Relaxed point defects in KNaC2 (Pnma)

Each is one defect in a periodic cell, named by the atoms that it adds and removes. Nearby atoms may have rearranged, and its site needn't be the most stable one. Unless it was free, the lattice is the bulk crystal's, which may come from another functional.

One K vacancy (C32K15Na16, charge -1), loosely relaxed in r2SCAN:
63
Lattice="0 -10.9444 0 7.3563 -5.4722 7.5971 -7.3563 -5.4722 7.5971" pbc="T T T"
K -0.013 -4.102 1.498
Na -0.931 -12.109 2.881
Na -0.928 -7.041 2.883
C 1.615 -12.996 3.103
C 1.614 -6.151 3.106
C 1.675 -11.745 3.218
C 1.675 -7.405 3.21
Na 0.997 -9.577 4.373
C -1.549 -4.733 4.431
C -1.55 -3.473 4.433
C -1.609 -10.203 4.523
C -1.609 -8.946 4.523
Na 1.032 -4.105 4.541
K -3.668 -12.322 5.224
K -3.667 -6.828 5.225
K 3.678 -12.328 5.313
K 3.683 -6.819 5.316
K -0.018 -12.295 6.073
K -0.018 -6.853 6.075
Na -2.597 -15.048 6.817
Na 4.688 -9.571 6.824
C -5.171 -15.676 6.856
C 2.064 -15.675 6.924
Na 4.808 -15.046 6.944
C -5.171 -14.417 6.855
C 2.067 -14.416 6.925
C -5.268 -10.205 6.936
C 2.063 -10.203 6.905
Na -2.663 -9.576 6.867
C -5.268 -8.947 6.935
C 2.064 -8.945 6.903
C 5.109 -12.871 8.238
C 5.112 -6.278 8.236
C -2.075 -12.939 8.27
Na -4.725 -12.345 8.349
Na 2.582 -12.31 8.338
C -2.096 -11.681 8.282
C 5.234 -11.62 8.262
C -2.097 -7.47 8.282
C 5.234 -7.529 8.264
Na 2.579 -6.844 8.339
C -2.075 -6.21 8.267
Na -4.732 -6.8 8.354
K 0.007 -9.575 9.049
K 0.007 -15.047 9.076
K -3.752 -15.05 9.897
K 3.746 -15.046 9.92
K -3.663 -9.574 9.938
K 3.716 -9.573 9.933
C 1.562 -18.408 10.71
Na -1.049 -17.783 10.67
C 1.569 -17.151 10.732
C 1.57 -12.943 10.733
Na -1.046 -12.316 10.674
C 1.563 -11.686 10.71
C -1.584 -15.677 12.063
C -1.586 -14.418 12.066
C -1.566 -10.207 12.088
Na 1.054 -9.58 12.138
C -1.568 -8.944 12.091
Na 1.018 -15.045 12.176
K -0.01 -17.868 13.837
K -0.013 -12.228 13.837

One Na vacancy (C32K16Na15, charge -1), loosely relaxed in r2SCAN:
63
Lattice="0 -10.9444 0 7.3563 -5.4722 7.5971 -7.3563 -5.4722 7.5971" pbc="T T T"
K 0.038 -4.106 1.525
K 0.082 -9.581 1.723
C 1.635 -11.849 2.9
C 1.634 -7.303 2.906
Na -1.023 -12.323 3.046
Na -1.026 -6.833 3.043
C 1.558 -13.062 3.226
C 1.559 -6.089 3.224
C -1.718 -10.208 4.397
C -1.721 -8.951 4.397
C -1.622 -4.735 4.468
C -1.625 -3.476 4.472
Na 0.961 -4.103 4.69
K -3.689 -12.326 5.237
K -3.686 -6.828 5.236
K 3.604 -12.27 5.272
K 3.604 -6.883 5.273
K 0.097 -11.99 5.97
K 0.098 -7.165 5.97
Na -2.669 -9.581 6.802
C -5.257 -15.678 6.899
Na -2.615 -15.042 6.855
Na 4.758 -15.046 6.857
C -5.26 -14.418 6.9
C -5.277 -10.206 6.915
Na 4.747 -9.575 6.88
C -5.275 -8.947 6.913
C 2.118 -15.679 6.965
C 2.118 -14.42 6.963
C 2.192 -10.207 7.095
C 2.192 -8.95 7.093
C -2.076 -12.924 8.244
C -2.065 -11.667 8.216
C -2.063 -7.486 8.215
C -2.075 -6.228 8.241
C 5.261 -12.943 8.27
Na -4.678 -12.33 8.291
C 5.296 -11.687 8.291
C 5.296 -7.467 8.293
Na -4.678 -6.828 8.289
C 5.262 -6.21 8.269
Na 2.638 -12.341 8.387
Na 2.645 -6.827 8.393
K -0.011 -15.049 8.999
K 0.007 -9.576 9.082
K 3.647 -15.05 9.874
K -3.703 -9.573 9.949
K 3.678 -9.579 9.922
K -3.796 -15.049 10.025
Na -1.074 -17.762 10.631
Na -1.076 -12.327 10.626
C 1.54 -17.151 10.725
C 1.54 -12.946 10.724
C 1.552 -18.408 10.761
C 1.55 -11.69 10.76
C -1.592 -15.678 12.074
Na 1.028 -15.051 12.137
C -1.593 -14.419 12.075
C -1.594 -10.205 12.057
Na 1.025 -9.582 12.149
C -1.595 -8.948 12.058
K -0.021 -17.805 13.752
K -0.02 -12.292 13.753

One C vacancy (C31K16Na16, charge +2, atomic moments summing to 1 μB), loosely relaxed in r2SCAN:
63
Lattice="0 -10.9444 0 7.3563 -5.4722 7.5971 -7.3563 -5.4722 7.5971" pbc="T T T"
K -0.039 -9.741 1.301
K -0.006 -4.056 1.269
Na -1.384 -7.163 2.842
Na -0.996 -12.333 3.027
C 1.675 -12.866 3.126
C 1.597 -11.611 3.069
C -0.146 -5.427 3.846
C -0.966 -4.452 4.217
C -1.572 -9.026 4.41
C -1.551 -10.282 4.486
C -1.698 -3.428 4.587
Na 0.922 -9.881 4.733
Na 1.471 -3.81 4.702
K -3.732 -12.271 5.115
K 3.753 -12.264 5.316
K -3.686 -6.876 5.312
K 3.825 -6.849 5.414
K -0.082 -12.389 6.33
K 0.058 -6.899 6.294
Na 4.739 -15.059 6.812
Na -2.608 -9.597 6.825
Na 4.713 -9.603 6.829
C 2.147 -8.967 6.808
C -5.244 -15.675 6.89
Na -2.693 -14.973 6.913
C -5.212 -10.204 6.927
C -5.212 -8.946 6.926
C 2.182 -15.698 6.976
C -5.256 -14.42 6.971
C 2.125 -14.442 7.037
C 2.078 -10.215 6.963
Na -4.58 -12.305 8.04
C 5.292 -12.973 8.137
C 5.237 -11.716 8.179
C -2.087 -7.443 8.222
C 5.271 -6.258 8.234
C -2.098 -6.185 8.178
C 5.248 -7.514 8.292
Na -4.704 -6.828 8.314
C -2.148 -12.934 8.395
Na 2.651 -12.317 8.369
C -2.134 -11.675 8.375
Na 2.663 -6.894 8.365
K 0.032 -15.064 9.108
K 0.047 -9.601 9.083
K -3.542 -9.439 9.843
K -3.535 -15.184 9.94
K 3.632 -15.121 9.869
K 3.694 -9.592 9.92
Na -1.008 -17.802 10.602
C 1.574 -18.444 10.674
C 1.556 -17.186 10.695
Na -0.98 -12.324 10.678
C 1.648 -11.695 10.748
C 1.627 -12.954 10.752
C -1.534 -15.683 12.05
C -1.588 -8.959 12.022
Na 1.057 -15.065 12.147
C -1.569 -14.426 12.098
C -1.595 -10.217 12.065
Na 1.036 -9.589 12.135
K -0.001 -17.805 13.638
K 0.027 -12.339 13.693

One C vacancy (C31K16Na16, charge +1, atomic moments summing to 0.5 μB), loosely relaxed in r2SCAN:
63
Lattice="0 -10.9444 0 7.3563 -5.4722 7.5971 -7.3563 -5.4722 7.5971" pbc="T T T"
K -0.032 -9.559 1.309
K -0.052 -4.04 1.338
Na -1.372 -7.122 2.919
Na -0.953 -12.198 2.97
C 1.562 -11.468 3.082
C 1.603 -12.723 3.175
C 1.083 -6.046 3.288
C -0.011 -5.454 3.795
C -1.105 -4.88 4.302
C -1.648 -9.098 4.44
C -1.641 -10.351 4.544
Na 0.895 -9.6 4.647
Na 1.311 -3.757 4.693
K 3.481 -6.724 5.114
K 3.703 -12.182 5.317
K -3.696 -6.883 5.282
K -3.822 -12.24 5.418
K -0.016 -12.252 6.301
K -0.009 -6.834 6.271
Na -2.51 -15.118 6.698
Na 4.676 -15.036 6.82
Na 4.638 -9.462 6.845
C 2.077 -8.895 6.829
C -5.17 -15.601 6.875
Na -2.683 -9.575 6.898
C -5.28 -8.889 6.947
C 2.13 -15.627 7.048
C -5.242 -14.352 7.026
C 2.084 -14.369 7.02
C -5.302 -10.147 6.96
C 2.016 -10.144 6.964
C -2.149 -12.955 8.2
C 5.217 -12.919 8.188
C 5.157 -11.662 8.163
C 5.282 -6.2 8.236
C -2.234 -11.705 8.333
C -2.134 -7.465 8.289
Na -4.726 -6.779 8.324
C -2.096 -6.208 8.251
Na 2.617 -12.252 8.389
C 5.219 -7.445 8.406
Na 2.658 -6.878 8.373
Na -4.909 -12.174 8.547
K 0.001 -15.033 9.109
K 0.009 -9.547 9.126
K -3.584 -15.065 9.812
K 3.602 -15.108 9.893
K -3.707 -9.48 9.941
K 3.826 -9.624 10.109
Na -1.072 -12.278 10.636
Na -1.031 -17.753 10.652
C 1.631 -18.424 10.771
C 1.556 -17.168 10.766
C 1.555 -12.926 10.76
C 1.575 -11.667 10.757
C -1.584 -15.604 12.043
C -1.623 -10.162 12.043
C -1.691 -14.349 12.06
C -1.596 -8.904 12.074
Na 0.993 -15.02 12.17
Na 1.021 -9.558 12.175
K -0.047 -17.738 13.711
K -0.065 -12.281 13.692

One interstitial K atom (C32K17Na16, charge +1), loosely relaxed in r2SCAN:
65
Lattice="0 -10.9444 0 7.3563 -5.4722 7.5971 -7.3563 -5.4722 7.5971" pbc="T T T"
K 0.016 -9.576 1.342
K 0.045 -4.103 1.507
Na -1.081 -12.285 2.982
Na -1.082 -6.867 2.983
C 1.639 -12.87 3.141
C 1.551 -11.613 3.128
C 1.553 -7.536 3.131
C 1.635 -6.279 3.138
C -1.503 -4.732 4.325
C -1.503 -3.474 4.326
C -1.781 -10.205 4.395
K 3.161 -9.577 4.396
C -1.783 -8.947 4.397
Na 0.556 -9.574 4.539
Na 1.086 -4.099 4.518
K -3.72 -12.315 5.199
K -3.719 -6.839 5.201
K 3.749 -12.525 5.323
K 3.749 -6.629 5.321
K 0.006 -12.354 6.089
K 0.009 -6.795 6.088
Na -2.534 -15.049 6.57
C -5.236 -15.68 6.829
Na 4.803 -15.045 6.836
C -5.237 -14.421 6.825
Na -2.716 -9.584 6.798
C 2.127 -15.679 6.904
C 2.123 -14.42 6.905
C -5.304 -10.207 6.908
C 2.08 -10.207 6.924
Na 4.934 -9.575 6.943
C -5.303 -8.95 6.905
C 2.08 -8.948 6.924
C -2.077 -12.939 8.091
C -2.077 -6.217 8.089
C 5.285 -12.947 8.177
C -2.125 -11.688 8.215
C 5.293 -11.69 8.225
C -2.124 -7.469 8.212
C 5.293 -7.458 8.225
C 5.287 -6.202 8.174
Na -4.744 -12.256 8.287
Na 2.649 -12.299 8.332
Na -4.744 -6.902 8.285
Na 2.652 -6.855 8.335
K 0.027 -15.049 9.018
K -0.014 -9.576 9.02
K -3.629 -15.051 9.261
K 3.631 -15.048 9.811
K -3.635 -9.576 9.875
K 3.673 -9.578 9.894
Na -1.025 -17.789 10.556
Na -1.026 -12.307 10.559
C 1.573 -18.417 10.659
C 1.569 -17.159 10.665
C 1.569 -12.939 10.662
C 1.572 -11.681 10.661
C -1.489 -15.678 12.002
C -1.489 -14.419 12.003
C -1.554 -10.204 12.005
C -1.552 -8.946 12.006
Na 1.106 -15.049 12.086
Na 1.037 -9.576 12.058
K 0.028 -17.782 13.634
K 0.029 -12.313 13.632

One interstitial C atom (C33K16Na16, charge -2), loosely relaxed in r2SCAN:
65
Lattice="0 -10.9444 0 7.3563 -5.4722 7.5971 -7.3563 -5.4722 7.5971" pbc="T T T"
K 0.004 -9.546 1.474
K 0.005 -4.071 1.482
Na -1.052 -12.283 3.009
C 1.543 -12.912 3.148
C 1.535 -11.653 3.148
C 1.515 -7.437 3.117
Na -1.1 -6.79 3.072
C 1.513 -6.179 3.102
C -1.612 -10.196 4.317
C -1.607 -8.937 4.339
C -1.59 -4.659 4.349
C -1.617 -3.401 4.356
Na 0.985 -9.503 4.552
Na 0.998 -4.124 4.552
K -3.805 -12.266 5.077
K 3.668 -12.294 5.191
K 3.654 -6.823 5.231
K -3.536 -6.779 5.614
K -0.018 -12.275 6.009
K -0.186 -6.811 6.327
Na -2.729 -9.785 6.72
Na -2.731 -14.721 6.782
C -5.391 -15.579 6.914
C 2.139 -15.628 6.879
Na 4.709 -15.033 6.87
C 2.101 -14.371 6.921
C -5.388 -14.321 6.851
C -5.401 -10.219 6.861
C 2.102 -10.209 6.915
Na 4.709 -9.55 6.891
C -5.362 -8.961 6.924
C 2.136 -8.951 6.871
C -2.382 -12.211 7.662
C -2.118 -16.432 8.238
C -2.096 -6.815 8.232
C 5.238 -12.917 8.26
Na -4.838 -12.274 8.258
Na 2.646 -12.283 8.35
C 5.239 -11.659 8.279
C -2.067 -8.139 8.251
C 5.181 -7.444 8.298
Na 2.536 -6.819 8.298
C 5.186 -6.186 8.286
Na -4.474 -6.816 8.473
C -2.001 -12.358 8.846
K -0.027 -14.807 9.049
K -0.037 -9.817 9.034
K 3.637 -15.018 9.905
K -3.577 -9.754 9.932
K 3.644 -9.553 9.929
K -3.585 -14.845 9.973
Na -1.133 -17.775 10.417
C 1.508 -18.393 10.645
C 1.508 -17.133 10.647
C 1.704 -12.923 10.814
C 1.705 -11.664 10.809
Na -0.862 -12.315 10.977
Na 1.016 -15.036 12.135
Na 1.002 -9.553 12.128
C -1.615 -15.645 12.168
C -1.521 -10.213 12.215
C -1.623 -8.961 12.155
C -1.515 -14.394 12.252
K -0.097 -17.766 13.633
K 0.043 -12.287 13.915

One interstitial C atom (C33K16Na16, charge +1, atomic moments summing to 0.5 μB), loosely relaxed in r2SCAN:
65
Lattice="0 -10.9444 0 7.3563 -5.4722 7.5971 -7.3563 -5.4722 7.5971" pbc="T T T"
K -0.02 -9.601 1.48
K -0.025 -4.185 1.508
Na -1.044 -12.305 3.036
C 1.585 -7.473 3.063
Na -1.002 -6.869 3.053
C 1.635 -6.217 3.13
C 1.576 -12.927 3.212
C 1.544 -11.669 3.204
C -1.594 -10.178 4.44
C -1.52 -4.724 4.418
C -1.536 -3.467 4.393
C -1.567 -8.924 4.543
Na 1.021 -9.511 4.564
Na 1.068 -4.117 4.567
K -3.672 -12.322 5.179
K -3.686 -6.835 5.162
K 3.699 -12.321 5.304
K 3.647 -6.839 5.303
K 0.107 -12.203 6.079
K -0.047 -6.802 6.198
Na -2.706 -9.629 6.743
Na -2.123 -14.653 6.754
C -5.453 -15.844 6.885
Na 4.698 -15.073 6.859
C -5.242 -10.296 6.923
C 2.147 -10.176 6.936
Na 4.724 -9.596 6.869
C 2.071 -8.92 6.927
C 2.058 -15.676 6.968
C -4.753 -14.668 7.038
C 2.072 -14.417 6.951
C -5.236 -9.04 7.001
C -4.08 -15.941 7.426
C -3.058 -5.764 7.878
C 5.282 -12.981 8.279
C -1.892 -12.764 8.305
C 5.258 -11.722 8.284
C -2.035 -11.514 8.274
C 5.263 -7.493 8.281
C 5.239 -6.234 8.287
Na -4.553 -12.337 8.367
Na 2.649 -12.318 8.358
Na 2.641 -6.839 8.38
C -2.136 -6.516 8.38
Na -5.101 -7.032 8.456
K 0.078 -9.562 9.078
K 0.062 -15.054 9.178
K 3.694 -15.055 9.925
K 3.696 -9.591 9.92
K -3.678 -9.567 9.999
K -3.66 -15.008 10.152
Na -1.015 -17.779 10.681
C 1.584 -17.206 10.739
Na -1.015 -12.306 10.668
C 1.572 -11.713 10.705
C 1.569 -18.464 10.793
C 1.594 -12.97 10.766
C -1.51 -15.699 12.133
C -1.558 -14.443 12.075
C -1.592 -10.209 12.09
Na 0.992 -9.669 12.147
C -1.577 -8.95 12.059
Na 1.073 -15.089 12.19
K -0.113 -12.418 13.695
K 0.002 -17.834 13.758

One interstitial C atom (C33K16Na16, charge -1, atomic moments summing to 0.5 μB), loosely relaxed in r2SCAN:
65
Lattice="0 -10.9444 0 7.3563 -5.4722 7.5971 -7.3563 -5.4722 7.5971" pbc="T T T"
K -0.007 -9.543 1.472
K -0.008 -4.076 1.472
Na -1.037 -12.286 2.987
Na -1.088 -6.806 3.04
C 1.578 -12.915 3.138
C 1.575 -11.656 3.14
C 1.526 -7.439 3.113
C 1.526 -6.183 3.1
C -1.587 -10.189 4.313
C -1.596 -8.933 4.353
C -1.582 -4.668 4.358
C -1.597 -3.412 4.357
Na 1.005 -9.516 4.539
Na 1.009 -4.107 4.538
K -3.789 -12.268 5.05
K 3.654 -12.294 5.252
K 3.641 -6.817 5.265
K -3.562 -6.78 5.485
K 0 -12.28 5.995
K -0.15 -6.813 6.204
Na -2.69 -14.675 6.734
Na -2.692 -9.819 6.684
C 2.089 -15.633 6.89
Na 4.683 -15.023 6.872
C -5.333 -14.362 6.868
C 2.071 -14.377 6.934
C -5.351 -10.179 6.873
C 2.072 -10.202 6.932
Na 4.678 -9.551 6.883
C 2.085 -8.946 6.885
C -5.309 -15.615 6.969
C -5.284 -8.927 6.97
C -2.36 -12.211 7.644
C -2.092 -16.443 8.228
C -2.052 -8.129 8.241
C 5.226 -12.913 8.254
Na -4.834 -12.273 8.254
C 5.224 -11.657 8.263
C 5.176 -7.441 8.292
C -2.079 -6.816 8.254
Na 2.54 -6.819 8.309
C 5.182 -6.185 8.279
Na 2.633 -12.289 8.368
Na -4.592 -6.801 8.451
C -2.001 -12.369 8.832
K -0.021 -14.826 9.081
K -0.029 -9.808 9.074
K 3.639 -15.019 9.899
K 3.642 -9.55 9.92
K -3.608 -14.832 9.988
K -3.604 -9.758 9.953
Na -1.168 -17.784 10.511
C 1.463 -18.391 10.646
C 1.467 -17.132 10.646
C 1.675 -12.918 10.823
C 1.683 -11.662 10.83
Na -0.886 -12.324 10.993
C -1.627 -15.663 12.138
C -1.629 -8.943 12.142
Na 1.014 -15.033 12.156
C -1.527 -14.415 12.25
C -1.533 -10.195 12.212
Na 1.01 -9.538 12.152
K -0.087 -17.759 13.667
K 0.042 -12.286 13.915

K in place of one C atom (C31K17Na16, charge +1, atomic moments summing to 1 μB), relaxed in r2SCAN:
64
Lattice="0 -10.9444 0 7.3563 -5.4722 7.5971 -7.3563 -5.4722 7.5971" pbc="T T T"
K 0.104 -4.07 1.488
K 0.547 -8.719 2.184
Na -1.001 -12.174 3.004
C 1.586 -11.495 3.122
Na -1.179 -6.537 3.13
C 1.602 -6.307 3.125
C 1.612 -12.754 3.169
C -1.429 -8.81 4.43
C -1.593 -3.314 4.438
C -1.697 -4.565 4.513
Na 0.959 -4.082 4.532
C -1.523 -10.06 4.557
Na 0.989 -9.804 4.913
K 3.601 -6.873 5.187
K -3.643 -12.286 5.292
K 3.702 -12.265 5.278
K -3.649 -6.821 5.326
K -0.037 -6.746 6.141
K -0.043 -12.369 6.185
Na 4.298 -15.049 6.773
C -5.106 -15.596 6.891
C 1.903 -15.616 6.936
Na -2.556 -15.008 6.875
C 1.967 -14.359 6.946
C -5.186 -10.166 6.883
Na 4.779 -9.608 6.853
Na -2.581 -9.54 6.91
C 2.202 -10.184 7.042
C -5.158 -8.915 7.016
C 2.145 -8.928 6.968
C -5.179 -14.363 7.133
K 6.884 -15.461 7.375
C 5.35 -13.042 8.241
C 5.376 -7.497 8.207
C 4.986 -6.3 8.245
C -2.015 -12.895 8.294
C 5.317 -11.783 8.291
C -2.024 -11.637 8.318
C -2.043 -7.451 8.336
Na 2.514 -6.781 8.344
C -2.067 -6.192 8.31
Na 2.657 -12.309 8.406
Na -4.559 -12.177 8.405
Na -4.652 -6.776 8.396
K 0.055 -9.575 9.085
K 0.016 -15.041 9.154
K -3.509 -15.025 9.915
K 3.713 -9.482 9.876
K 3.762 -15.039 10.001
K -3.644 -9.561 10.022
Na -0.991 -17.832 10.684
C 1.628 -17.187 10.744
Na -1.001 -12.292 10.656
C 1.633 -11.718 10.747
C 1.596 -18.444 10.774
C 1.629 -12.975 10.81
C -1.551 -14.463 12.023
C -1.498 -15.717 12.108
Na 1.155 -15.138 12.12
Na 1.188 -9.616 12.103
C -1.488 -10.25 12.233
C -1.554 -8.994 12.175
K 0.075 -12.657 13.591
K 0.084 -17.712 13.725

K in place of one C atom (C31K17Na16, charge +3, atomic moments summing to 1 μB), loosely relaxed in r2SCAN:
64
Lattice="0 -10.9444 0 7.3563 -5.4722 7.5971 -7.3563 -5.4722 7.5971" pbc="T T T"
K -0.161 -10.137 1.095
K 0 -4.034 1.263
K 0.421 -7.506 2.293
C 1.548 -11.652 3.029
Na -2.555 -6.979 2.965
Na -1.051 -12.34 3.059
C 1.61 -12.899 3.19
C -0.612 -5.43 3.782
C -1.261 -4.369 4.241
C -1.538 -8.917 4.288
C -1.546 -10.172 4.403
C -1.81 -14.211 4.678
Na 0.915 -9.997 4.746
Na 1.207 -3.871 4.676
K -3.726 -12.132 5.065
K 3.781 -12.324 5.242
K 3.969 -6.887 5.382
K -3.644 -6.831 5.619
K 0.015 -6.916 6.209
K -0.05 -12.381 6.323
Na 4.708 -15.068 6.734
C 2.16 -8.969 6.712
C 2.128 -15.718 6.829
Na 4.772 -9.686 6.769
C -5.144 -10.198 6.945
C 2.146 -10.211 6.922
Na -2.509 -9.579 6.855
C -5.196 -15.612 7.013
Na -2.648 -14.921 6.993
C 2.143 -14.464 6.952
C -5.142 -8.946 7.052
C -5.243 -14.375 7.242
Na -4.315 -12.246 7.943
C 5.301 -11.811 8.137
C 5.092 -6.349 8.148
C 5.402 -13.066 8.189
C 5.32 -7.583 8.215
C -2.048 -6.175 8.202
Na 2.673 -12.324 8.257
C -2.023 -7.431 8.278
Na 2.572 -6.895 8.251
C -1.977 -11.646 8.444
Na -4.647 -6.826 8.444
C -1.986 -12.906 8.465
K 0.098 -15.088 9.102
K 0.142 -9.598 9.111
K 3.651 -15.242 9.762
K 3.718 -9.45 9.812
K -3.436 -9.435 9.928
K -3.469 -15.187 9.983
Na -0.935 -17.82 10.621
C 1.623 -18.46 10.67
C 1.605 -17.202 10.657
Na -0.762 -12.337 10.705
C 1.936 -12.967 10.793
C 2.017 -11.709 10.775
C -1.455 -15.706 12.046
C -1.479 -9.008 12.039
Na 1.177 -15.084 12.139
C -1.403 -14.448 12.065
C -1.359 -10.259 12.111
Na 1.213 -9.621 12.185
K 0.055 -17.843 13.612
K 0.121 -12.422 13.699

K in place of one C atom (C31K17Na16, charge -1), loosely relaxed in r2SCAN:
64
Lattice="0 -10.9444 0 7.3563 -5.4722 7.5971 -7.3563 -5.4722 7.5971" pbc="T T T"
K 0.197 -4.174 1.535
K 0.454 -8.811 2.177
Na -0.958 -12.205 2.98
C 1.623 -12.764 3.15
Na -1.013 -6.562 3.14
C 1.621 -11.504 3.215
C 1.537 -6.463 3.189
C -1.585 -3.325 4.415
C -1.52 -10.119 4.471
C -1.6 -8.862 4.532
C -1.728 -4.57 4.544
Na 1.055 -4.269 4.513
Na 1.066 -9.49 4.843
K 3.533 -6.922 5.151
K -3.608 -12.264 5.333
K 3.686 -12.268 5.296
K -3.637 -6.802 5.32
K 0.02 -12.314 6.046
K -0.022 -6.738 6.109
Na 4.228 -15.117 6.659
C -5.149 -10.11 6.791
Na -2.559 -15.005 6.885
C -5.158 -14.398 6.936
Na 4.767 -9.595 6.863
Na -2.567 -9.51 6.896
C -5.133 -15.658 6.951
C 1.917 -14.345 6.986
C 2.17 -10.219 7.039
C -5.139 -8.868 6.99
C 1.87 -15.598 7.082
C 2.149 -8.962 7.107
K 6.843 -15.352 7.313
C 5.185 -13.059 8.122
C -1.974 -11.633 8.223
C 5.396 -7.497 8.213
C 5.032 -6.293 8.214
C -1.985 -12.891 8.252
C 5.212 -11.806 8.265
Na 2.6 -12.321 8.394
C -2.021 -7.431 8.357
Na -4.651 -6.792 8.434
Na 2.537 -6.788 8.35
C -2.067 -6.173 8.358
Na -4.633 -12.159 8.567
K 0.035 -9.569 9.1
K -0.027 -15.023 9.178
K 3.758 -15.03 9.948
K 3.749 -9.511 9.874
K -3.572 -14.964 9.961
K -3.669 -9.605 10.03
Na -0.973 -17.821 10.718
Na -1.067 -12.282 10.661
C 1.626 -18.427 10.768
C 1.645 -17.171 10.754
C 1.614 -12.947 10.802
C 1.618 -11.69 10.757
C -1.467 -14.482 12.021
C -1.478 -15.734 12.142
Na 1.183 -15.108 12.105
Na 1.217 -9.575 12.11
C -1.511 -8.966 12.148
C -1.417 -10.221 12.204
K 0.082 -12.621 13.622
K 0.126 -17.653 13.844

K in place of one C atom (C31K17Na16, charge +2, atomic moments summing to 0.5 μB), relaxed in r2SCAN:
64
Lattice="0 -10.9444 0 7.3563 -5.4722 7.5971 -7.3563 -5.4722 7.5971" pbc="T T T"
K 0.042 -4.018 1.455
K 0.516 -8.809 2.192
Na -1 -12.181 2.99
C 1.592 -11.503 3.121
Na -1.42 -6.636 3.103
C 1.57 -6.251 3.133
C 1.617 -12.762 3.166
C -1.417 -8.834 4.425
C -1.544 -3.357 4.415
C -1.611 -4.612 4.478
C -1.528 -10.082 4.554
Na 0.969 -3.918 4.594
Na 0.96 -9.898 4.964
K -3.631 -12.295 5.227
K 3.717 -12.248 5.277
K 3.738 -6.887 5.343
K -3.667 -6.82 5.371
K -0.048 -6.775 6.179
K -0.087 -12.365 6.267
Na 4.3 -15.006 6.784
C -5.099 -15.57 6.922
C 1.904 -15.622 6.898
Na -2.544 -15.012 6.872
C 1.963 -14.366 6.935
C -5.199 -10.162 6.891
Na 4.782 -9.633 6.859
Na -2.588 -9.542 6.903
C -5.166 -8.911 7.023
C 2.149 -8.924 6.959
C 2.209 -10.178 7.052
C -5.179 -14.341 7.188
K 6.881 -15.46 7.318
C 5.372 -13.045 8.238
Na -4.547 -12.143 8.249
C 5.369 -7.483 8.184
C 4.985 -6.285 8.233
C -2.066 -12.895 8.35
C 5.337 -11.786 8.278
C -2.042 -7.453 8.324
C -2.064 -6.195 8.295
Na 2.666 -12.308 8.406
C -2.074 -11.636 8.374
Na -4.667 -6.772 8.386
Na 2.51 -6.777 8.356
K 0.064 -9.578 9.097
K 0.029 -15.04 9.159
K -3.468 -15.106 9.904
K 3.705 -9.468 9.867
K 3.741 -15.06 9.998
K -3.564 -9.451 9.993
Na -0.974 -17.825 10.672
C 1.628 -17.188 10.74
Na -0.97 -12.289 10.669
C 1.597 -18.445 10.774
C 1.654 -12.972 10.814
C 1.661 -11.714 10.753
C -1.562 -14.451 12.023
C -1.5 -15.705 12.104
Na 1.153 -15.137 12.114
Na 1.191 -9.616 12.101
C -1.497 -10.246 12.216
C -1.555 -8.989 12.163
K 0.094 -12.661 13.578
K 0.072 -17.711 13.686

Na in place of one C atom (C31K16Na17, charge +1, atomic moments summing to 0.9 μB), relaxed in r2SCAN:
64
Lattice="0 -10.9444 0 7.3563 -5.4722 7.5971 -7.3563 -5.4722 7.5971" pbc="T T T"
K -0.415 -9.902 0.99
K 0.033 -4.111 1.435
Na 1.555 -8.612 2.263
Na -1.095 -12.315 3.048
C 1.572 -11.248 2.964
Na -1.085 -6.781 3.009
C 1.54 -12.499 3.123
C 1.605 -6.252 3.089
C -1.636 -10.176 4.45
C -1.504 -8.926 4.379
C -1.601 -4.704 4.442
Na 1.032 -4.047 4.484
C -1.568 -3.446 4.472
Na 0.853 -9.772 4.862
K 3.598 -6.821 5.2
K -3.689 -12.31 5.253
K 3.671 -12.258 5.285
K -3.67 -6.839 5.261
K -0.015 -6.766 6.075
K -0.057 -12.391 6.196
Na 4.503 -15.058 6.75
Na -2.607 -15.029 6.831
C 2.004 -15.646 6.883
C 2.033 -14.388 6.866
C -5.191 -10.124 6.871
Na -2.592 -9.554 6.851
Na 4.706 -9.584 6.861
C 2.083 -8.948 6.91
C -5.23 -15.552 6.997
C 2.099 -10.202 7.009
C -5.216 -8.87 6.969
C -5.25 -14.322 7.268
C 5.212 -12.992 8.24
C 5.024 -6.31 8.168
C -2.011 -6.224 8.227
C -2.044 -12.929 8.34
Na -4.559 -12.057 8.309
C -2.058 -11.671 8.303
C 5.246 -11.733 8.259
C -2.056 -7.479 8.304
C 5.262 -7.539 8.283
Na -4.675 -6.77 8.327
Na 2.547 -6.838 8.326
Na 2.62 -12.325 8.373
K 0.094 -15.057 9.076
K 0.039 -9.589 9.12
K -3.234 -15.218 9.907
K 3.648 -15.057 9.931
K 3.678 -9.581 9.921
K -3.628 -9.483 9.999
Na -0.951 -17.83 10.703
C 1.605 -17.182 10.722
C 1.597 -12.953 10.734
Na -0.996 -12.306 10.685
C 1.602 -18.438 10.792
C 1.595 -11.697 10.798
C -1.494 -15.696 12.139
C -1.533 -14.438 12.122
C -1.544 -10.213 12.144
C -1.563 -8.954 12.129
Na 1.082 -15.071 12.156
Na 1.062 -9.593 12.209
K -0.017 -12.393 13.705
K 0.01 -17.772 13.791
